Relaxed structures from a DFT study of a free-standing (112) film of 6 cation layers cut from anatase (I41/amd) TiO2; at +2% biaxial strain, bare

They can include metastable forms, forms that only their symmetry keeps from distorting, and reference structures, such as a clean host or a free molecule. Many lattices were held, and may come from another functional. Learned potentials proposed many of the starting structures, and made any amorphous part.

A bulk crystal (TiO2), relaxed in r2SCAN+rVV10 with the lattice of the film's plane held:
{"group": "C2/c", "cell": {"a": 5.261, "b": 5.445, "c": 5.411, "beta": 117.09}, "sites": [["O", "8f", 0.2086, 0.1191, 0.1628], ["Ti", "4e", 0, 0.1321, 0.75]]}

A film (24 O and 12 Ti atoms), relaxed in r2SCAN+rVV10:
36
Lattice="5.445 0 0 0 5.5708 0 0 0 27.2" pbc="T T F"
O 1.451 0.242 7.007
O 2.604 3.027 7.007
Ti 1.595 1.771 7.971
Ti 2.46 4.557 7.971
O 2.783 0.915 8.965
O 1.273 3.701 8.966
O 5.442 1.588 9.182
O 4.058 4.373 9.182
Ti 4.206 0.509 10.196
Ti 5.294 3.294 10.196
O 4.039 2.254 11.134
O 0.017 5.04 11.134
O 2.757 0.162 11.54
O 1.299 2.948 11.541
Ti 2.605 1.903 12.468
Ti 1.45 4.689 12.467
O 1.311 0.877 13.401
O 2.745 3.662 13.401
O 4.033 1.593 13.799
O 0.023 4.379 13.799
Ti 5.328 0.567 14.732
Ti 4.173 3.352 14.732
O 0.034 2.308 15.659
O 4.022 5.093 15.66
O 1.316 0.216 16.065
O 2.74 3.001 16.065
Ti 1.484 1.961 17.003
Ti 2.572 4.747 17.003
O 2.719 0.882 18.018
O 1.335 3.667 18.017
O 0.059 1.555 18.233
O 3.994 4.34 18.235
Ti 4.318 0.699 19.228
Ti 5.182 3.484 19.228
O 4.174 2.228 20.193
O 5.328 5.013 20.192
